Relaxed crystal structures

NiAl2S3 (Cmc21), relaxed in r2SCAN:
{"group": "Cmc2_1", "cell": {"a": 10.983, "b": 6.293, "c": 6.12}, "sites": [["Ni", "4a", 0, 0.3023, 0], ["Al", "8b", 0.1576, 0.83, -0.0261], ["S", "4a", 0, 0.3556, 0.3545], ["S", "8b", 0.1654, 0.8288, 0.3506]]}

NiHf3S6 (C2/m), relaxed in r2SCAN:
{"group": "C2/m", "cell": {"a": 6.305, "b": 10.919, "c": 12.691, "beta": 101.15}, "sites": [["Ni", "4i", 0.0129, 0, 0.1048], ["Hf", "4i", 0.4061, 0, 0.2539], ["Hf", "8j", 0.9029, 0.1679, 0.2537], ["S", "4i", 0.685, 0, 0.1348], ["S", "8j", 0.1944, 0.1697, 0.1342], ["S", "4i", 0.1157, 0, 0.3693], ["S", "8j", 0.1157, 0.3333, 0.3686]]}

NiHf3S6 (Pnma), relaxed in r2SCAN:
{"group": "Pbnm", "cell": {"a": 5.751, "b": 12.674, "c": 10.942}, "sites": [["Hf", "8d", 1.017, 0.6221, 0.4137], ["Hf", "4c", 0.9931, 0.8669, 0.25], ["Ni", "4c", 0.3445, 0.7096, 0.25], ["S", "4c", 0.7411, 0.7043, 0.25], ["S", "4c", 0.2556, 0.5388, 0.25], ["S", "8d", 0.2342, 0.7938, 0.0804], ["S", "8d", 0.7425, 0.9582, 0.0823]]}

NiThS2 (P21/c), relaxed in r2SCANh:
{"group": "P2_1/c", "cell": {"a": 6.239, "b": 7.242, "c": 6.754, "beta": 96.52}, "sites": [["Th", "4e", 0.2951, 0.0522, 0.2013], ["Ni", "4e", 0.0343, 0.677, 0.0195], ["S", "4e", 0.1042, 0.3862, 0.2887], ["S", "4e", 0.601, 0.2771, -0.0018]]}

NiTh2S4 (P21), relaxed in r2SCAN:
{"group": "P2_1", "cell": {"a": 6.391, "b": 7.154, "c": 6.651, "beta": 97.39}, "sites": [["Th", "2a", 0.2908, 0.05, 0.9514], ["Th", "2a", 0.7138, 0.9432, 0.5517], ["Ni", "2a", 0.0412, 0.667, 0.7985], ["S", "2a", 0.1068, 0.3974, 0.0319], ["S", "2a", 0.8971, 0.6028, 0.4807], ["S", "2a", 0.5742, 0.2694, 0.751], ["S", "2a", 0.3985, 0.7218, 0.752]]}

K3NiS2 (R-3c), relaxed in r2SCANh:
{"group": "R-3c", "cell": {"a": 8.62, "c": 17.063}, "sites": [["K", "18e", 0.2803, 0, 0.25], ["Ni", "6b", 0, 0, 0], ["S", "12c", 0, 0, 0.1244]]}

NiTh2S4 (P21), relaxed in r2SCANh:
{"group": "P2_1", "cell": {"a": 6.39, "b": 7.142, "c": 6.646, "beta": 97.38}, "sites": [["Th", "2a", 0.2902, 0.05, 0.9525], ["Th", "2a", 0.715, 0.9434, 0.5516], ["Ni", "2a", 0.04, 0.6688, 0.7979], ["S", "2a", 0.1074, 0.3982, 0.0321], ["S", "2a", 0.8967, 0.6027, 0.4796], ["S", "2a", 0.573, 0.2693, 0.7512], ["S", "2a", 0.3998, 0.7227, 0.7514]]}

K2NiS2 (Immm), relaxed in r2SCAN:
{"group": "Immm", "cell": {"a": 9.379, "b": 7.076, "c": 3.41}, "sites": [["Ni", "2a", 0, 0, 0], ["K", "4f", 0.3098, 0, 0.5], ["S", "4h", 0, 0.2054, 0.5]]}
